Relaxed surfaces of MgCrFe2B4 (Pmmm)

Miller indices refer to the conventional cell with roughly a = 2.9 Å, b = 2.9 Å, c = 8.6 Å. A slab's termination, or an adsorbate's site, needn't be the most stable one. Unless it was free, the lattice is the bulk crystal's, which may come from another functional.

A (001) slab (8 B, 2 Cr, 4 Fe and 2 Mg atoms, net moment 0.1 μB), relaxed in PBEsol with the first 6 atoms held:
16
Lattice="2.8497 0 0 0 2.9056 0 0 0 29.5083" pbc="T T F"
Cr 1.425 0 11.453
B 0 1.453 12.321
B 0 0 13.291
Fe 1.425 1.453 13.762
Mg 0 0 15.746
Fe 1.425 1.453 17.73
Mg 0 0 7.212
Fe 1.425 1.453 9.128
B 0 0 9.63
B 0 1.453 10.585
B 0 0 18.21
B 0 1.453 19.179
Cr 1.425 0 20.037
B 0 1.453 20.915
B 0 0 21.945
Fe 1.425 1.453 22.301

A (001) slab (16 B, 4 Cr, 8 Fe and 4 Mg atoms), relaxed in PBEsol:
32
Lattice="2.9056 0 0 0 5.6994 0 0 0 31.492" pbc="T T F"
Mg 0 0 7.28
Fe 1.453 1.398 9.155
Fe 1.453 4.301 9.155
B 0 2.85 9.549
B 0 0 9.655
B 1.453 0 10.604
B 1.453 2.85 10.558
Cr 0 1.427 11.454
Cr 0 4.272 11.454
B 1.453 0 12.331
B 1.453 2.85 12.308
B 0 0 13.296
B 0 2.85 13.283
Fe 1.453 1.429 13.763
Fe 1.453 4.27 13.763
Mg 0 0 15.749
Mg 0 2.85 15.743
Fe 1.453 1.421 17.729
Fe 1.453 4.279 17.729
B 0 0 18.209
B 0 2.85 18.196
B 1.453 0 19.184
B 1.453 2.85 19.161
Cr 0 1.422 20.038
Cr 0 4.277 20.038
B 1.453 0 20.934
B 1.453 2.85 20.888
B 0 2.85 21.837
B 0 0 21.943
Fe 1.453 1.452 22.337
Fe 1.453 4.248 22.337
Mg 0 2.85 24.212

A (001) slab (32 B, 8 Cr, 16 Fe and 8 Mg atoms), relaxed in PBEsol:
64
Lattice="2.9056 0 0 0 11.3987 0 0 0 31.492" pbc="T T F"
Mg 0 0.136 7.267
Mg 0 8.413 7.267
Fe 1.453 9.974 9.131
Fe 1.453 1.389 9.156
Fe 1.453 4.275 9.16
Fe 1.453 7.16 9.156
B 0 2.831 9.543
B 0 5.719 9.543
B 0 8.551 9.659
B 0 11.397 9.659
B 1.453 2.845 10.558
B 1.453 5.704 10.558
B 1.453 8.553 10.607
B 1.453 11.395 10.607
Cr 0 4.275 11.433
Cr 0 1.421 11.458
Cr 0 7.128 11.458
Cr 0 9.974 11.465
B 1.453 0.002 12.338
B 1.453 2.852 12.3
B 1.453 5.697 12.3
B 1.453 8.547 12.338
B 0 0.007 13.306
B 0 2.857 13.273
B 0 5.692 13.273
B 0 8.543 13.306
Fe 1.453 1.436 13.762
Fe 1.453 4.275 13.75
Fe 1.453 7.113 13.762
Fe 1.453 9.974 13.774
Mg 0 2.85 15.736
Mg 0 5.699 15.736
Mg 0 0 15.756
Mg 0 8.549 15.756
Fe 1.453 1.414 17.73
Fe 1.453 4.275 17.718
Fe 1.453 7.135 17.73
Fe 1.453 9.974 17.742
B 0 2.843 18.186
B 0 5.706 18.186
B 0 8.557 18.22
B 0 11.391 18.22
B 1.453 2.848 19.154
B 1.453 5.701 19.154
B 1.453 8.552 19.192
B 1.453 11.396 19.192
Cr 0 1.428 20.034
Cr 0 4.275 20.027
Cr 0 7.121 20.034
Cr 0 9.974 20.059
B 1.453 0.005 20.934
B 1.453 2.854 20.885
B 1.453 5.695 20.885
B 1.453 8.544 20.934
B 0 2.852 21.833
B 0 5.697 21.833
B 0 0.019 21.949
B 0 8.53 21.949
Fe 1.453 1.461 22.336
Fe 1.453 7.088 22.336
Fe 1.453 9.974 22.332
Fe 1.453 4.275 22.361
Mg 0 2.714 24.225
Mg 0 5.835 24.225
